Relaxed crystal structures

Na2LiAlF6 (R-3), relaxed in r2SCAN:
{"group": "R-3", "cell": {"a": 5.29, "c": 12.889}, "sites": [["Na", "6c", 0, 0, 0.2534], ["Li", "3a", 0, 0, 0], ["Al", "3b", 0, 0, 0.5], ["F", "18f", 0.0207, 0.4412, 0.247]]}

NaLi2AlF6 (R3), relaxed in r2SCAN:
{"group": "R3", "cell": {"a": 5.049, "c": 13.903}, "sites": [["Na", "3a", 0, 0, 0], ["Li", "3a", 0, 0, 0.2074], ["Li", "3a", 0, 0, 0.7172], ["Al", "3a", 0, 0, 0.5112], ["F", "9b", 0.9734, 0.7043, 0.5919], ["F", "9b", 0.0317, 0.3631, 0.1082]]}

NaLi2AlF6 (R3), relaxed in r2SCAN:
{"group": "R3", "cell": {"a": 5.068, "c": 13.605}, "sites": [["Li", "3a", 0, 0, 0], ["Li", "3a", 0, 0, 0.2056], ["Na", "3a", 0, 0, 0.7303], ["Al", "3a", 0, 0, 0.5145], ["F", "9b", 0.0324, 0.7263, 0.5938], ["F", "9b", 0.083, 0.3408, 0.1083]]}

NaB2F7 (R-3), relaxed in r2SCAN:
{"group": "R-3", "cell": {"a": 5.26, "c": 19.093}, "sites": [["Na", "3a", 0, 0, 0], ["B", "6c", 0, 0, 0.419], ["F", "3b", 0, 0, 0.5], ["F", "18f", 0.0425, 0.2694, 0.5994]]}

NaBeSiF7 (R3), relaxed in r2SCAN:
{"group": "R3", "cell": {"a": 5.74, "c": 20.483}, "sites": [["Na", "3a", 0, 0, 0], ["Si", "3a", 0, 0, 0.5587], ["Be", "3a", 0, 0, 0.3589], ["F", "3a", 0, 0, 0.4824], ["F", "9b", 0.0686, 0.7822, 0.5819], ["F", "9b", 0.0872, 0.4031, 0.0222]]}

NaAl(BF4)F3 (R3), relaxed in r2SCAN:
{"group": "R3", "cell": {"a": 5.468, "c": 19.949}, "sites": [["Na", "3a", 0, 0, 0], ["Al", "3a", 0, 0, 0.5776], ["B", "3a", 0, 0, 0.4116], ["F", "3a", 0, 0, 0.4901], ["F", "9b", 0.0414, 0.7311, 0.6008], ["F", "9b", 0.1198, 0.404, 0.0617]]}

NaLi2AlF6 (I41/acd), relaxed in r2SCAN:
{"group": "I4_1/acd", "origin": 2, "cell": {"a": 11.987, "c": 11.936}, "sites": [["Na", "16e", 0.1216, 0, 0.25], ["Li", "8b", 0, 0.25, 0.125], ["Li", "16e", 0.3698, 0, 0.25], ["Li", "8a", 0, 0.25, 0.375], ["Al", "16c", 0, 0, 0], ["F", "32g", 0.9653, 0.0394, 0.1408], ["F", "32g", 0.1401, 0.9725, 0.0484], ["F", "32g", 0.0419, 0.1452, 0.9799]]}

NaLi2AlF6 (Pna21), relaxed in r2SCAN:
{"group": "Pna2_1", "cell": {"a": 10.141, "b": 8.132, "c": 5.061}, "sites": [["Na", "4a", 0.3782, 0.3418, 0.51], ["Li", "4a", 0.1025, 0.4617, 0.5169], ["Li", "4a", 0.3532, 0.5494, -0.0047], ["Al", "4a", 0.1297, 0.2425, 0.0066], ["F", "4a", 0.2284, 0.0736, 0.1482], ["F", "4a", 0.0445, 0.2585, 0.3145], ["F", "4a", 0.2173, 0.2252, 0.7035], ["F", "4a", 0.0281, 0.4018, 0.8591], ["F", "4a", 0.2463, 0.388, 0.1413], ["F", "4a", 0.0142, 0.0859, 0.8796]]}
